Relaxed surfaces of Bi2P3N7 (P-421m)

Miller indices refer to the conventional cell with roughly a = 7.5 Å, c = 5.2 Å. A slab's termination, or an adsorbate's site, needn't be the most stable one. Unless it was free, the lattice is the bulk crystal's, which may come from another functional.

A (001) slab (8 Bi, 28 N and 12 P atoms), relaxed in r2SCAN:
48
Lattice="7.4732 0 0 0 7.4732 0 0 0 24.6171" pbc="T T F"
Bi 2.586 1.15 7.464
Bi 4.887 6.323 7.464
N 4.731 0.994 8.228
N 2.743 6.479 8.228
N 0.74 1.2 8.776
N 2.537 2.997 8.776
N 0 3.737 8.796
N 4.936 4.476 8.776
N 6.734 6.273 8.776
P 1.007 2.73 9.478
P 6.467 4.743 9.478
P 0 0 9.632
P 3.737 3.737 9.632
P 4.785 1.049 9.835
P 2.688 6.425 9.835
N 3.737 0 10.543
N 6.275 0.709 10.512
N 4.445 2.538 10.512
N 3.028 4.935 10.512
N 1.199 6.764 10.512
N 1.037 2.7 11.091
N 6.436 4.774 11.091
Bi 6.319 2.582 12.049
Bi 1.154 4.891 12.049
Bi 2.582 1.154 12.568
Bi 4.891 6.319 12.568
N 4.774 1.037 13.526
N 2.7 6.436 13.526
N 0.709 1.199 14.105
N 2.538 3.028 14.105
N 0 3.737 14.074
N 4.935 4.445 14.105
N 6.764 6.275 14.105
P 1.049 2.688 14.782
P 6.425 4.785 14.782
P 0 0 14.985
P 3.737 3.737 14.985
P 4.743 1.007 15.139
P 2.73 6.467 15.139
N 3.737 0 15.821
N 6.273 0.74 15.841
N 4.476 2.537 15.841
N 2.997 4.936 15.841
N 1.2 6.734 15.841
N 0.994 2.743 16.389
N 6.479 4.731 16.389
Bi 6.323 2.586 17.153
Bi 1.15 4.887 17.153

A (102) slab (20 Bi, 70 N and 30 P atoms), relaxed in r2SCAN:
120
Lattice="7.4732 0 0 0 15.837 0 0 0 28.541" pbc="T T F"
Bi 1.118 14.501 7.557
N 6.413 2.035 7.733
N 3.798 1.45 7.895
N 1.253 0.847 8.276
Bi 6.329 12.227 8.266
N 6.452 14.513 8.332
P 5.015 2.277 8.409
N 3.025 14.921 8.771
P 2.769 0.747 8.943
P 0.038 1.778 8.919
N 1.002 12.656 8.93
N 4.453 12.613 9.51
N 0.511 3.13 9.638
N 4.825 3.217 9.652
P 6.401 15.054 9.843
Bi 1.018 7.373 9.939
P 3.728 14.019 9.962
N 6.749 0.805 10.056
N 6.263 10.94 10.118
Bi 6.458 4.708 10.383
N 3.737 10.226 10.415
N 2.796 1.259 10.461
P 1.053 13.082 10.478
Bi 2.465 3.564 10.618
N 1.188 9.563 10.564
N 4.925 14.932 10.631
N 6.482 7.531 10.683
P 4.734 11.406 10.686
N 0 14.292 10.822
N 2.524 13.648 11.012
N 2.933 7.825 11.193
P 7.46 10.502 11.173
P 2.695 9.488 11.343
N 1.059 5.53 11.414
Bi 4.937 1.343 11.57
N 0.683 11.926 11.621
N 4.41 5.553 11.935
Bi 1.156 0.172 12.25
P 6.41 8.034 12.167
N 4.772 11.986 12.197
P 3.716 6.975 12.368
N 6.772 9.679 12.421
N 6.25 3.75 12.506
N 3.701 3.208 12.801
P 1.031 6.067 12.916
N 2.653 10.003 12.879
N 1.225 2.54 12.987
N 4.929 7.927 12.959
Bi 6.261 13.72 12.992
P 4.768 4.437 13.093
Bi 2.595 12.356 13.102
N 6.433 0.422 13.226
N 7.463 7.289 13.199
N 2.511 6.65 13.484
P 0.003 3.461 13.615
N 3.097 0.796 13.664
P 2.686 2.435 13.824
Bi 4.926 10.147 13.908
N 1.07 14.346 13.93
N 0.636 4.909 14.068
N 4.372 14.327 14.473
N 4.807 4.89 14.611
Bi 1.19 9.089 14.633
P 6.423 0.964 14.717
N 6.833 2.603 14.877
P 3.74 15.775 14.926
N 6.248 12.586 15.057
N 2.696 2.977 15.315
N 3.726 11.947 15.342
Bi 6.332 6.88 15.439
P 1.031 14.799 15.448
Bi 2.525 5.516 15.549
N 4.961 0.859 15.554
N 1.192 11.309 15.582
P 4.767 13.169 15.625
N 7.437 0.191 15.74
N 6.39 9.233 15.662
N 2.513 15.486 16.035
N 3.036 9.557 16.12
P 7.453 12.261 16.173
Bi 4.893 3.228 16.291
N 1.036 7.25 16.344
P 2.674 11.202 16.374
N 0.673 13.683 16.606
N 4.42 7.31 16.92
Bi 1.201 2.056 16.971
N 4.796 13.706 17.127
P 6.432 9.748 17.198
N 6.669 11.411 17.348
P 3.724 8.734 17.368
N 6.26 5.588 17.529
N 3.737 4.944 17.719
N 1.189 4.304 17.91
P 0.998 7.83 17.855
N 2.745 11.706 17.858
Bi 6.202 15.672 17.923
N 4.924 9.673 17.977
N 6.532 2.14 18.08
P 4.79 6.154 18.063
N 0.001 9.01 18.126
Bi 2.722 14.528 18.158
N 2.527 8.296 18.423
N 3.012 2.594 18.485
P 7.465 5.217 18.579
Bi 4.755 11.863 18.602
P 2.664 4.182 18.698
N 1.089 0.182 18.889
N 4.248 0.269 18.903
N 0.716 6.624 19.031
P 3.775 1.621 19.622
P 6.506 2.652 19.598
N 4.739 6.581 19.611
N 6.762 4.315 19.77
P 1.278 1.122 20.132
N 2.716 4.723 20.209
N 4.99 2.552 20.265
Bi 2.593 7.009 20.275
N 0.062 1.949 20.646
N 2.676 1.364 20.808
Bi 4.855 4.735 20.984
